Relaxed point defects in K3ScV2O8 (P-3m1)

Each is one defect in a periodic cell, named by the atoms that it adds and removes. Nearby atoms may have rearranged, and its site needn't be the most stable one. Unless it was free, the lattice is the bulk crystal's, which may come from another functional.

One V vacancy (K18O48Sc6V11, charge -5), loosely relaxed in r2SCAN:
83
Lattice="8.6324 4.9839 0 0 9.9678 0 0 0 14.842" pbc="T T T"
O 2.585 1.834 0.038
O 0.007 6.302 0.037
O 6.044 6.808 0.039
K 2.612 4.834 0.111
K 8.629 5.283 0.108
K 6.015 9.816 0.108
V 2.856 1.674 1.696
V 0.002 6.617 1.695
V 5.774 6.654 1.697
O 4.317 5.814 2.029
O 0.003 8.3 2.02
O 4.315 10.801 2.022
O 2.963 3.251 2.402
K 5.751 3.323 2.403
O 7.091 5.776 2.394
O 1.421 5.924 2.401
O 5.673 8.234 2.397
K 2.885 8.309 2.403
O 1.545 10.76 2.398
O 7.213 10.91 2.398
K 0.002 3.324 3.054
Sc 2.932 5.018 3.718
Sc 0.001 9.908 3.71
Sc 5.702 10.002 3.709
O 1.678 4.295 4.818
O 8.629 6.37 4.813
O 6.954 9.278 4.811
O 4.57 4.367 4.861
O 3.188 6.766 4.861
O 1.387 8.818 4.857
O 4.065 9.352 4.855
O 5.446 11.748 4.856
O 7.25 13.795 4.854
K 2.593 1.827 5.045
K 0.001 6.322 5.045
K 6.038 6.81 5.045
V 5.756 3.326 5.537
V 2.88 8.315 5.538
O 2.879 8.322 7.221
O 5.764 13.291 7.221
K -0.001 0.783 7.319
K 2.175 4.574 7.326
K 6.432 9.572 7.321
O 2.817 1.686 7.681
O 5.795 6.67 7.681
O 8.624 11.564 7.682
O 8.61 8.294 7.822
V 2.859 1.668 9.322
V 0.003 6.617 9.323
V 5.78 6.653 9.322
K 2.889 8.304 9.719
K 5.756 13.288 9.719
O 0.01 8.252 9.949
O 4.28 10.824 9.943
O 2.913 3.281 9.998
O 4.369 5.836 9.964
O 7.154 5.805 9.99
O 1.427 5.854 9.99
O 5.724 8.265 10.002
O 1.495 10.786 10.007
O 7.216 10.847 10.01
K 0.003 3.324 10.145
Sc 2.889 4.989 11.168
Sc 0.002 9.955 11.164
Sc 5.746 9.973 11.168
O 4.348 4.155 12.433
K 5.733 6.641 12.432
O 2.889 6.687 12.407
O 1.447 9.111 12.436
O 4.267 9.143 12.409
K 2.894 11.625 12.434
K 8.628 11.643 12.431
O 5.728 11.665 12.42
O 7.168 14.087 12.398
O 1.411 4.138 12.479
O 8.629 6.671 12.479
O 7.214 9.121 12.485
V 5.757 3.327 13.028
V 2.871 8.311 13.029
V 8.631 8.302 13.115
O 2.892 8.301 14.675
O 5.779 13.296 14.674
O -0.001 3.319 14.763

One V vacancy (K18O48Sc6V11, charge -4, atomic moments summing to 0.9 μB), loosely relaxed in r2SCAN:
83
Lattice="8.6324 4.9839 0 0 9.9678 0 0 0 14.842" pbc="T T T"
O 2.588 1.829 0.068
K 2.603 4.825 0.142
K 8.63 5.291 0.145
O 0.006 6.308 0.068
O 6.043 6.806 0.065
K 6.024 9.81 0.139
V 2.856 1.674 1.729
V 0.001 6.616 1.73
V 5.777 6.656 1.727
O 4.32 5.815 2.065
O 0.004 8.298 2.065
O 4.313 10.801 2.061
O 2.957 3.253 2.433
K 5.751 3.324 2.408
O 7.096 5.781 2.427
O 1.42 5.915 2.432
O 5.679 8.237 2.428
K 2.885 8.308 2.409
O 1.54 10.765 2.434
O 7.214 10.902 2.432
K -0.001 3.322 3.129
Sc 2.926 5.013 3.744
Sc 0 9.919 3.741
Sc 5.708 9.997 3.737
O 1.69 4.302 4.887
O 4.566 4.369 4.899
O 8.628 6.358 4.889
O 3.188 6.76 4.897
O 1.382 8.819 4.895
O 6.941 9.284 4.883
O 4.067 9.353 4.891
O 5.443 11.742 4.893
O 7.252 13.795 4.889
K 2.595 1.826 5.046
K 0 6.323 5.045
K 6.034 6.809 5.046
V 5.755 3.324 5.561
V 2.88 8.312 5.562
K 0.003 0.47 7.282
K 2.455 4.739 7.287
O 2.879 8.319 7.252
K 6.164 9.734 7.282
O 5.765 13.292 7.25
O 8.618 8.302 7.647
O 2.834 1.679 7.67
O 5.778 6.659 7.67
O 8.625 11.591 7.669
V 0.004 6.648 9.308
V 5.765 6.641 9.309
V 2.878 11.627 9.308
K 2.889 8.303 9.741
K 5.757 13.287 9.74
O 1.413 5.835 9.939
O 4.358 5.827 9.942
O 7.173 5.829 9.937
O 0.012 8.276 9.927
O 4.296 10.814 9.914
K 0.005 3.326 9.99
O 2.887 3.28 9.952
O 5.761 8.264 9.95
O 1.482 10.812 9.961
O 7.234 10.825 9.96
Sc 2.878 4.984 11.161
Sc 0.002 9.967 11.162
Sc 5.754 9.967 11.158
O 1.399 4.134 12.421
O 4.337 4.142 12.406
O 7.155 4.132 12.369
O 2.871 6.684 12.382
O 8.626 6.68 12.427
O 1.453 9.119 12.409
O 4.272 9.127 12.374
O 7.219 9.117 12.433
O 5.739 11.664 12.387
K 5.729 6.635 12.453
K 2.895 11.62 12.454
K 8.625 11.646 12.453
V 5.752 3.324 13.005
V 2.872 8.309 13.007
V 8.629 8.303 13.077
O 2.894 8.302 14.65
O 5.777 13.292 14.648
O 0.001 3.318 14.72
